Relaxed surfaces of Ag2Mg2AlV3O12 (Cc)

Miller indices refer to the conventional cell with roughly a = 11.8 Å, b = 12.8 Å, c = 6.8 Å, beta = 111.3°. A slab's termination, or an adsorbate's site, needn't be the most stable one. Unless it was free, the lattice is the bulk crystal's, which may come from another functional.

A (010) slab (8 Ag, 4 Al, 8 Mg, 48 O and 12 V atoms), relaxed in PBEsol:
80
Lattice="6.6956 0 0 -2.5264 10.9011 0 0 0 27.6995" pbc="T T F"
Ag 3.726 5.46 7.401
O 5.2 3.946 7.473
O 2.268 6.972 7.532
Ag 6.558 0.022 7.729
O 5.064 1.4 8.575
O 2.559 9.508 8.729
O -1.138 9.658 8.845
V 5.221 3.05 8.883
V 2.294 7.856 8.965
O 2.072 1.474 9.063
O 3.75 3.557 9.741
Mg -1.176 7.794 9.738
O 0.074 3.145 9.778
V 1.699 0.036 9.929
Al 1.947 3.128 9.895
O 3.627 7.238 9.875
O 0.815 7.827 9.949
O -1.012 5.818 10.342
Mg 2.452 10.865 10.314
O 1.832 4.94 10.366
O 0.267 0.331 10.823
Mg 3.762 5.417 10.891
O 0.525 10.385 10.927
V 0.4 5.479 11.255
O 4.773 1.638 11.563
O 1.996 2.358 11.562
O -1.184 8.565 11.663
Al 0.754 8.637 11.737
O 2.598 9.118 11.706
Mg -0.019 2.228 11.783
O 0.006 4.243 12.326
O 0.839 6.81 12.254
V 3.519 2.431 12.425
V 3.982 8.395 12.494
O 3.865 4.069 12.55
O 3.715 6.758 12.619
O 0.723 9.119 13.608
O -0.01 1.662 13.743
Ag -0.897 10.864 13.75
Ag 2.066 5.402 13.808
Ag 5.413 5.402 13.891
Ag 2.451 10.864 13.95
O 3.337 1.662 13.956
O 4.071 9.119 14.091
O 0.517 4.069 15.149
O 0.367 6.758 15.08
V 0.634 8.395 15.205
V 0.171 2.431 15.275
O 3.354 4.243 15.373
O 4.186 6.81 15.445
Mg 3.329 2.228 15.917
O 2.164 8.565 16.037
Al 4.102 8.637 15.962
O -0.75 9.118 15.994
O 1.425 1.638 16.137
O 5.344 2.358 16.138
V 3.748 5.479 16.444
Mg 0.414 5.417 16.808
O 3.872 10.385 16.773
O 3.615 0.331 16.877
O 5.18 4.94 17.334
O 2.335 5.818 17.358
Mg -0.896 10.865 17.385
V 5.047 0.036 17.771
Al 5.295 3.128 17.804
O 0.279 7.238 17.824
O 4.163 7.827 17.75
O 3.421 3.145 17.922
O 0.402 3.557 17.959
Mg 2.172 7.794 17.962
O 5.42 1.474 18.637
V -1.053 7.856 18.735
V 1.873 3.05 18.816
O 2.209 9.658 18.855
O -0.789 9.508 18.97
O 1.717 1.4 19.124
Ag 3.21 0.022 19.971
O 1.852 3.946 20.226
O -1.08 6.972 20.168
Ag 0.379 5.46 20.299

A (010) slab (8 Ag, 4 Al, 8 Mg, 48 O and 12 V atoms), relaxed in PBEsol:
80
Lattice="6.6956 0 0 -2.5264 10.9011 0 0 0 27.6995" pbc="T T F"
Ag 3.664 5.42 7.39
O 5.129 3.894 7.467
O 2.208 6.943 7.527
Ag 0.949 10.847 7.771
O 4.992 1.384 8.651
O 2.508 9.512 8.667
V 5.2 3.029 8.897
V 2.283 7.849 8.942
O -1.122 9.666 8.891
O 2.047 1.472 9.033
Mg -1.17 7.799 9.741
O 0.066 3.135 9.768
O 3.736 3.572 9.757
O 3.63 7.252 9.836
Al 1.938 3.131 9.886
V 1.683 0.034 9.955
O 0.822 7.823 9.953
O -1.018 5.83 10.35
Mg 2.515 10.856 10.318
O 1.818 4.95 10.356
O 0.27 0.331 10.87
Mg 3.754 5.424 10.884
O 0.538 10.401 10.932
V 0.399 5.495 11.258
O 1.993 2.355 11.545
O 4.78 1.65 11.571
O -1.175 8.573 11.665
Al 0.768 8.65 11.734
O 2.613 9.123 11.692
Mg -0.017 2.243 11.795
O 0.009 4.255 12.326
O 0.846 6.822 12.26
V 3.517 2.441 12.413
O 3.852 4.081 12.548
V 3.993 8.407 12.498
O 3.72 6.77 12.608
O 0.734 9.131 13.605
Ag -0.893 10.879 13.727
O -0.015 1.675 13.754
Ag 2.063 5.404 13.808
O 3.333 1.675 13.946
Ag 5.411 5.404 13.892
Ag 2.455 10.879 13.973
O 4.082 9.131 14.094
O 0.373 6.77 15.092
O 0.504 4.081 15.152
V 0.645 8.407 15.202
V 0.169 2.441 15.287
O 3.357 4.255 15.374
O 4.194 6.822 15.44
Mg 3.331 2.243 15.905
O 2.173 8.573 16.034
Al 4.116 8.65 15.965
O -0.735 9.123 16.007
O 1.432 1.65 16.128
O 5.34 2.355 16.155
V 3.747 5.495 16.442
O 3.617 0.331 16.829
Mg 0.406 5.424 16.815
O 3.886 10.401 16.767
O 5.166 4.95 17.343
O 2.33 5.83 17.35
Mg -0.833 10.856 17.381
V 5.031 0.034 17.745
O 4.17 7.823 17.747
Al 5.286 3.131 17.814
O 3.414 3.135 17.932
O 0.388 3.572 17.942
O 0.282 7.252 17.864
Mg 2.178 7.799 17.959
O 5.395 1.472 18.667
V 1.853 3.029 18.802
V -1.065 7.849 18.758
O 2.226 9.666 18.808
O 1.644 1.384 19.049
O -0.84 9.512 19.032
Ag -2.398 10.847 19.929
O 1.781 3.894 20.233
O -1.14 6.943 20.173
Ag 0.316 5.42 20.309

A (110) slab (8 Ag, 4 Al, 8 Mg, 48 O and 12 V atoms), relaxed in PBEsol with the first 41 atoms held:
80
Lattice="6.6956 0 0 2.0846 8.3589 0 0 0 31.2956" pbc="T T F"
Ag 5.424 3.542 11.5
O 3.844 1.687 11.579
O 4.128 8.094 12.122
Mg 2.121 8.305 12.517
V 3.49 0.499 12.718
O 6.881 7.75 12.782
V 3.772 5.56 13.111
O 7.191 3.689 13.301
O 3.385 3.942 13.344
Mg 7.112 5.782 13.401
O 2.354 6.466 13.451
O 5.165 5.92 14.135
O 6.608 1.08 14.23
O 3.261 1.159 14.298
V 6.838 2.741 14.646
Mg 3.384 3.022 15.163
O 5.391 3.444 15.312
O 7.217 5.534 15.545
Ag 3.688 8.287 15.503
Ag 4.951 0.072 15.628
O 1.449 2.844 15.751
O 3.413 5.135 15.913
Al 5.342 5.301 15.932
V 1.913 5.686 16.591
O 5.344 7.02 16.766
O 3.618 2.374 17.121
O 1.997 7.372 17.069
O 5.476 4.47 17.618
O 6.429 1.78 17.763
Mg 1.68 2.526 17.79
O 1.647 4.706 17.907
V 5.036 2.846 17.966
O 1.784 0.443 18.356
V 5.261 7.745 18.362
Al 6.605 0.095 18.644
O 4.677 0.139 18.805
O 4.994 6.59 19.528
O 4.649 2.858 19.6
Ag 6.687 4.741 19.72
O 2.128 6.911 19.718
Ag 3.339 4.793 19.764
O 2.421 4.244 7.285
O 5.604 4.236 7.423
Al 7.376 4.299 7.892
V 3.972 4.433 8.136
O 7.479 5.888 8.659
O 5.651 0.963 8.874
O 3.948 5.938 8.898
O 0.778 3.032 9.129
O 1.833 0.486 9.422
O 3.853 3.258 9.367
Mg 3.781 1.196 9.576
V 7.041 1.442 9.659
V 7.343 6.551 10.192
O 5.899 7.522 10.171
Al 4.037 7.162 10.295
O 2.156 7.329 10.627
Ag 2.159 3.557 11.181
O 6.709 1.643 11.321
O 7.142 5.294 11.304
O 4.207 5.625 11.461
O 1.716 2.973 19.876
O 6.66 0.966 20.38
Mg 4.671 1.207 20.742
O 2.746 0.684 21.007
V 1.402 1.746 20.966
V 8.38 6.857 21.387
Mg 4.906 7.055 21.517
O 1.335 5.233 21.715
O 4.822 5.078 21.85
O 6.881 7.683 21.757
O 3.017 7.339 22.376
O 4.914 2.305 22.466
O 1.216 2.329 22.594
V 4.786 3.956 23.124
Ag 6.341 0.714 23.336
Mg 1.341 4.152 23.351
Ag 3.15 1.515 23.635
O 3.259 4.071 23.942
O 6.17 4.232 24.066

A (120) slab (16 Ag, 8 Al, 16 Mg, 96 O and 24 V atoms), relaxed in PBEsol with the first 78 atoms held:
160
Lattice="6.6956 0 0 1.6428 25.2188 0 0 0 26.8311" pbc="T T F"
O 4.69 14.66 11.118
O 6.749 21.549 11.133
O 2.819 18.832 11.246
O 6.167 18.779 11.156
O 6.733 2.905 11.333
O 7.583 14.162 11.335
O 2.943 21.774 11.256
Al 2.815 14.313 11.408
O 2.044 0.878 11.463
O 3.844 2.901 11.59
O 1.091 11.158 11.571
V 3.331 23.379 11.566
V 0.65 7.928 11.764
Mg 6.732 0.948 11.905
Mg 6.671 23.494 11.913
O 4.796 0.337 11.973
O 3.902 10.386 11.983
Ag 1.161 17.274 11.981
Ag 2.076 4.645 12.063
Ag 5.424 4.679 12.122
O 5.953 8.929 12.105
Ag 4.509 17.369 12.146
V 6.396 20.213 12.093
V 6.082 14.46 12.157
O 1.913 24.124 12.185
V 3.49 1.405 12.276
Al 4.079 8.505 12.263
Mg 5.849 11.082 12.253
O 2.15 8.494 12.43
O 7.079 6.455 12.488
V 2.509 11.326 12.524
O 2.95 12.975 12.728
Mg 2.942 20.309 12.674
O 4.724 23.384 12.652
O 4.213 6.696 12.773
O 2.818 15.663 12.759
O 4.95 20.659 12.953
O 5.816 13.103 13.078
O 6.166 15.897 13.161
O 7.702 19.947 13.17
O 6.608 1.458 13.895
O 0.496 4.228 13.872
O 6.775 22.557 13.857
O 3.261 1.51 13.986
O 3.385 4.453 13.996
O 2.122 10.802 14.072
O 2.972 22.059 14.075
Al 4.9 22.21 14.147
O 4.128 8.776 14.202
V 3.772 6.057 14.306
O 5.928 10.798 14.329
O 3.176 19.055 14.311
V 2.735 15.825 14.504
Mg 2.121 8.845 14.644
Mg 0.417 6.172 14.652
O 6.881 8.235 14.713
O 5.987 18.283 14.722
Ag 3.246 25.171 14.72
V 6.838 2.891 14.833
Ag 4.16 12.542 14.803
O 1.342 16.826 14.845
Ag 4.951 0.048 14.885
O 2.354 6.802 14.924
Ag 7.508 12.576 14.862
V 1.471 22.358 14.896
V 5.575 9.302 15.015
Al 6.163 16.403 15.003
Mg 1.238 18.979 14.993
O 2.468 14.352 15.227
O 4.235 16.391 15.169
V 4.594 19.224 15.264
Mg 3.384 2.988 15.413
O 5.165 6.062 15.391
O 6.298 14.593 15.512
O 5.034 20.872 15.468
O 4.903 23.56 15.498
O 5.391 3.337 15.692
O 7.9 21 15.818
O 1.886 15.899 7.375
O 7.184 24.926 7.434
O 2.516 6.739 8.342
O 3.507 10.96 8.334
O 4.484 13.65 8.365
O 5.701 6.673 8.451
O 0.935 13.643 8.466
V 1.259 15.279 8.714
O 5.707 3.14 8.798
Al 0.773 6.532 8.928
O 1.447 18.66 8.887
O 4.265 17.788 9.045
O 3.502 20.489 8.975
V 6.945 25.133 8.989
O 3.765 0.872 9.237
O 1.861 2.469 9.181
V 4.076 6.587 9.199
Ag 2.237 9.51 9.204
V 4.16 12.295 9.234
Mg 4.459 15.598 9.157
O 6.411 16.109 9.166
Mg 6.294 18.03 9.271
Ag 1.568 21.724 9.34
Ag 5.081 21.956 9.344
Mg 3.843 2.969 9.506
Ag 5.168 9.624 9.463
V 3.006 18.921 9.491
O 0.115 0.6 9.713
Al 1.982 0.627 9.655
V 0.386 3.306 9.719
O 6.708 23.56 9.685
O 0.859 4.994 9.776
O 3.955 5.101 9.933
O 0.848 7.962 10.005
Mg 0.824 12.532 10.036
O 2.6 15.46 9.955
O 3.716 24.007 9.993
O 5.635 11.786 10.163
O 2.884 12.737 10.312
O 4.078 7.825 10.427
O 1.623 23.867 15.834
O 1.449 2.62 15.898
O 2.306 9.569 16.484
O 3.398 4.749 16.717
O 0.436 5.308 16.706
O 5.288 9.267 16.705
Al 5.323 4.799 16.763
O 5.484 12.317 16.826
O 4.241 18.709 16.844
O 6.187 16.739 16.894
O 2.198 12.274 17.036
V 5.828 13.982 17.076
O 3.625 1.785 17.17
O 7.912 18.945 17.154
Mg 4.215 16.661 17.262
V 4.866 23.584 17.278
Mg 2.333 14.271 17.393
Ag 3.704 7.94 17.514
Ag 2.892 20.499 17.482
Al 8.222 24.616 17.467
V 1.939 5.092 17.649
Ag 6.271 20.411 17.557
V 2.228 10.733 17.731
O 4.34 14.681 17.658
O 2.301 16.337 17.65
O 6.521 1.124 17.796
Mg 1.706 1.926 17.782
V 7.568 17.331 17.828
O 4.629 22.033 17.826
O 6.492 24.069 17.787
O 3.366 24.464 17.766
Mg 5.519 10.756 17.997
O 7.129 14.152 18.106
V 4.979 2.128 18.245
O 5.349 3.817 18.277
O 1.708 3.754 18.603
O 2.25 6.508 18.557
O 0.697 10.369 18.614
O 3.645 10.574 18.666
Ag 1.214 8.325 18.806
O 7.129 17.51 19.355
O 4.521 1.693 19.703

A (130) slab (12 Ag, 6 Al, 12 Mg, 72 O and 18 V atoms), relaxed in PBEsol with the first 66 atoms held:
120
Lattice="6.6956 0 0 -0.4418 17.5368 0 0 0 29.3184" pbc="T T F"
O 2.044 1.389 11.569
Mg 4.586 16.284 11.607
O 4.081 8.586 11.653
O 0.038 3.411 11.757
Mg 0.857 13.02 11.861
O 4.796 0.775 11.989
Mg 0.036 1.389 12.017
O 3.844 3.367 12.01
O -0.172 16.864 11.974
O 2.865 13.322 12.191
O 5.618 12.585 12.295
O 2.639 16.06 12.32
V 3.49 1.782 12.454
Ag 2.076 5.016 12.751
Ag 5.424 5.04 12.814
V 0.65 8.305 12.968
O 1.091 11.526 13.282
O 4.69 15.055 13.381
O 0.383 6.737 13.453
O 5.953 9.241 13.461
O 0.887 14.53 13.518
Al 4.079 8.798 13.551
O 3.902 10.699 13.568
Al 2.815 14.667 13.614
O 2.15 8.76 13.714
O 4.213 6.931 13.772
Mg 5.849 11.344 13.944
O 6.608 1.581 14.062
O 3.261 1.619 14.16
V 2.509 11.543 14.25
V 6.082 14.696 14.376
O 0.496 4.321 14.472
O 3.385 4.524 14.629
Ag 1.161 17.502 14.642
O 2.95 13.139 14.709
Ag 4.951 0.034 14.82
O 5.816 13.211 15.075
V 0.143 2.851 15.212
V 3.772 6.061 15.186
O 2.818 15.79 15.159
Mg 0.417 6.12 15.546
O 4.128 8.762 15.509
O 6.166 15.958 15.592
O 2.122 10.783 15.697
Mg 3.384 2.856 15.8
O 2.354 6.7 15.913
O 0.185 8.148 15.928
O 5.928 10.739 15.95
Mg 2.121 8.762 15.956
O 5.391 3.157 16.131
O 1.449 2.421 16.234
O 5.165 5.896 16.259
V 5.575 9.154 16.394
Ag 4.16 12.388 16.69
Ag 0.813 12.413 16.754
V 2.735 15.677 16.908
O 3.618 1.361 17.221
O 0.521 4.891 17.321
O 2.468 14.11 17.392
O 1.342 16.613 17.401
O 6.429 0.534 17.508
O 3.413 4.365 17.458
Al 6.163 16.17 17.49
Al 5.342 4.503 17.553
O 6.298 14.303 17.711
O 4.235 16.132 17.654
O 5.531 0.775 7.447
V 5.279 0.88 9.018
Ag 6.188 15.466 9.072
O 3.722 1.784 9.343
O 5.666 4.068 9.303
O 2.535 7.728 9.429
O 5.731 7.853 9.479
O 1.846 3.382 9.58
O 4.594 16.834 9.604
Ag 5.189 9.986 9.683
O 0.111 1.473 9.797
Al 1.963 1.454 9.76
O 1.586 17.107 9.802
Mg 3.824 3.762 9.992
Al 0.788 7.443 9.972
V 0.356 4.086 10.234
O 3.935 11.603 10.163
V 4.069 7.513 10.285
O 0.789 5.781 10.505
O 4.68 14.323 10.468
O 0.911 14.613 10.638
O 4.045 5.935 10.755
Ag 2.408 10.275 10.983
V 1.243 16.193 11.213
O 0.887 8.66 11.253
V 4.282 12.934 11.266
Mg 1.679 1.098 17.832
O 2.259 9.24 17.884
O 5.324 8.907 18.074
V 5.061 1.446 18.219
V 1.969 4.768 18.364
O 5.448 11.899 18.614
O 5.432 3.093 18.696
Ag 3.815 7.524 18.663
O 2.206 11.843 18.794
V 5.817 13.493 19.175
O 2.29 6.168 19.32
V 2.202 10.227 19.277
O 1.713 3.544 19.415
O 6.165 16.165 19.397
Mg 2.32 13.741 19.549
Mg 5.487 10.222 19.577
O 4.7 0.667 19.654
O 1.646 0.77 19.767
Mg 4.212 16.105 19.785
O 4.332 14.065 19.872
Ag 1.132 7.769 19.979
O 0.664 9.813 20.127
O 2.307 15.705 20.061
O 3.615 9.912 20.18
O 0.422 13.433 20.216
Ag 3.189 2.211 20.378
V 0.878 16.712 20.35
O 0.495 16.77 21.901
